Relaxed surfaces of LiPd2Mg (Fm-3m)

Miller indices refer to the conventional cell with roughly a = 6.2 Å. A slab's termination, or an adsorbate's site, needn't be the most stable one. Unless it was free, the lattice is the bulk crystal's, which may come from another functional.

A (110) slab (7 Li, 7 Mg and 14 Pd atoms), relaxed in r2SCAN:
28
Lattice="4.3336 0 0 0 6.1287 0 0 0 27.3208" pbc="T T F"
Li 0 0 6.95
Mg 0 3.064 7.037
Pd 2.167 1.549 7.324
Pd 2.167 4.58 7.324
Pd 0 1.529 9.264
Pd 0 4.6 9.264
Mg 2.167 0 9.394
Li 2.167 3.064 9.354
Li 0 0 11.477
Pd 2.167 1.543 11.513
Mg 0 3.064 11.452
Pd 2.167 4.585 11.513
Mg 2.167 0 13.66
Pd 0 1.547 13.66
Li 2.167 3.064 13.66
Pd 0 4.582 13.66
Li 0 0 15.844
Pd 2.167 1.543 15.808
Pd 2.167 4.585 15.808
Mg 0 3.064 15.868
Mg 2.167 0 17.927
Li 2.167 3.064 17.967
Pd 0 1.529 18.057
Pd 0 4.6 18.057
Pd 2.167 1.549 19.996
Pd 2.167 4.58 19.996
Mg 0 3.064 20.284
Li 0 0 20.371

A (331) slab (16 Li, 16 Mg and 32 Pd atoms), relaxed in r2SCAN:
64
Lattice="4.3336 0 0 0 18.8898 0 0 0 25.5681" pbc="T T F"
Li 0 0.094 7.099
Mg 0 15.85 7.739
Pd 2.167 17.315 7.731
Mg 2.167 6.366 7.811
Pd 0 7.755 7.753
Li 0 12.852 8.347
Li 2.167 3.382 8.361
Pd 0 4.924 8.402
Pd 2.167 14.421 8.364
Pd 0 2.032 9.045
Pd 2.167 11.458 9.062
Mg 2.167 0.541 9.235
Mg 0 9.926 9.175
Pd 0 17.925 9.527
Pd 2.167 8.442 9.578
Li 0 6.934 10.032
Li 2.167 16.402 10.006
Pd 2.167 5.418 10.316
Pd 0 14.887 10.252
Mg 2.167 13.422 10.731
Mg 0 3.974 10.782
Pd 0 11.905 10.982
Pd 2.167 2.481 11.052
Li 0 0.976 11.383
Li 2.167 10.409 11.372
Pd 0 8.962 11.712
Pd 2.167 18.416 11.721
Mg 0 16.912 12.024
Mg 2.167 7.46 12.064
Pd 0 5.998 12.443
Pd 2.167 15.447 12.396
Li 0 13.914 12.749
Li 2.167 4.479 12.819
Pd 2.167 12.394 13.125
Pd 0 2.946 13.172
Mg 2.167 1.48 13.544
Mg 0 10.933 13.504
Pd 0 18.867 13.847
Pd 2.167 9.431 13.856
Li 0 7.984 14.196
Li 2.167 17.417 14.186
Pd 0 15.912 14.516
Pd 2.167 6.488 14.586
Mg 0 4.971 14.837
Mg 2.167 14.419 14.786
Pd 2.167 3.506 15.316
Pd 0 12.974 15.252
Li 2.167 11.459 15.536
Li 0 1.99 15.562
Pd 2.167 0.468 16.041
Pd 0 9.95 15.99
Mg 0 17.852 16.333
Mg 2.167 8.467 16.393
Pd 0 6.934 16.506
Pd 2.167 16.361 16.523
Pd 0 3.972 17.205
Li 2.167 5.541 17.221
Pd 2.167 13.469 17.167
Li 0 15.01 17.207
Pd 0 1.078 17.838
Mg 2.167 2.543 17.829
Pd 2.167 10.638 17.815
Mg 0 12.026 17.757
Li 2.167 18.299 18.469

A (111) slab (4 Li, 4 Mg and 8 Pd atoms), relaxed in r2SCAN with the first 6 atoms held:
16
Lattice="4.3336 0 0 -2.1668 3.753 0 0 0 27.5889" pbc="T T F"
Pd 2.167 1.251 11.583
Mg 0 0 12.468
Pd 0 2.502 13.352
Li 2.167 1.251 14.237
Pd 0 0 15.121
Mg 0 2.502 16.006
Li 0 0 7.1
Pd 0 2.502 8.238
Mg 2.167 1.251 8.893
Pd 0 0 9.786
Li 0 2.502 10.748
Pd 2.167 1.251 16.882
Li 0 0 17.738
Pd 0 2.502 18.655
Mg 2.167 1.251 19.581
Pd 0 0 20.18

A (221) slab (10 Li, 10 Mg and 20 Pd atoms), relaxed in r2SCAN:
40
Lattice="4.3336 0 0 0 13.0008 0 0 0 24.5344" pbc="T T F"
Pd 2.167 4.128 7.455
Mg 0 2.759 7.627
Li 2.167 9.452 7.591
Pd 2.167 1.39 8.386
Pd 0 7.872 8.394
Li 0 12.858 8.431
Mg 2.167 6.439 8.625
Pd 0 4.986 9.193
Pd 2.167 11.616 9.291
Mg 0 10.135 9.624
Li 2.167 3.561 9.816
Pd 2.167 8.673 10.139
Pd 0 2.103 10.221
Li 0 7.176 10.752
Mg 2.167 0.732 10.873
Pd 2.167 5.775 11.244
Pd 0 12.288 11.155
Li 2.167 10.829 11.736
Mg 0 4.307 11.772
Pd 0 9.378 12.187
Pd 2.167 2.9 12.347
Li 0 1.449 12.799
Mg 2.167 7.971 12.762
Pd 0 6.504 13.29
Pd 2.167 12.992 13.379
Mg 0 11.547 13.662
Li 2.167 5.102 13.783
Pd 2.167 10.175 14.313
Pd 0 3.605 14.395
Li 0 8.718 14.719
Mg 2.167 2.144 14.911
Pd 0 0.663 15.243
Pd 2.167 7.292 15.342
Mg 0 5.839 15.91
Pd 2.167 4.407 16.14
Pd 0 10.889 16.148
Li 2.167 12.421 16.103
Li 0 2.826 16.944
Mg 2.167 9.52 16.907
Pd 0 8.151 17.079
